Relaxed surfaces of Zn2LiS3InSe (P2/m)

Miller indices refer to the conventional cell with roughly a = 6.8 Å, b = 3.9 Å, c = 13.7 Å, beta = 106.1°. A slab's termination, or an adsorbate's site, needn't be the most stable one. Unless it was free, the lattice is the bulk crystal's, which may come from another functional.

A (001) slab (2 In, 2 Li, 6 S, 2 Se and 4 Zn atoms), relaxed in r2SCAN+rVV10:
16
Lattice="3.9321 0 0 0 6.8938 0 0 0 24.2826" pbc="T T F"
Se 1.966 3.32 7.142
S 0 0.096 7.439
In 0 4.651 8.134
Zn 1.966 1.076 8.206
S 1.966 1.15 10.586
S 0 4.528 10.67
Zn 0 2.274 11.034
Li 1.966 5.728 11.177
Li 1.966 1.165 13.105
Zn 0 4.619 13.249
S 0 2.366 13.612
S 1.966 5.744 13.697
In 0 2.243 16.148
Zn 1.966 5.818 16.076
S 0 6.798 16.844
Se 1.966 3.574 17.141

A (001) slab (4 In, 4 Li, 12 S, 4 Se and 8 Zn atoms), relaxed in r2SCAN+rVV10 with the first 18 atoms held:
32
Lattice="3.9321 0 0 0 6.8938 0 0 0 37.1653" pbc="T T F"
Li 1.966 5.73 11.183
Li 1.966 1.164 13.1
Zn 0 4.619 13.251
S 0 2.362 13.604
S 1.966 5.746 13.702
In 0 2.236 16.142
Zn 1.966 5.821 16.078
S 0 6.798 16.854
Se 1.966 3.569 17.113
Se 1.966 5.749 20.053
S 0 2.52 20.312
In 0 0.189 21.023
Zn 1.966 3.497 21.087
S 1.966 3.572 23.463
S 0 0.062 23.561
Zn 0 4.699 23.914
Li 1.966 1.261 24.065
Li 1.966 3.588 25.983
Se 1.966 3.32 7.142
S 0 0.096 7.439
In 0 4.651 8.134
Zn 1.966 1.076 8.206
S 1.966 1.15 10.586
S 0 4.528 10.67
Zn 0 2.274 11.034
Zn 0 0.15 26.132
S 0 4.79 26.495
S 1.966 1.274 26.579
Zn 1.966 1.348 28.959
In 0 4.667 29.031
S 0 2.329 29.726
Se 1.966 5.998 30.024
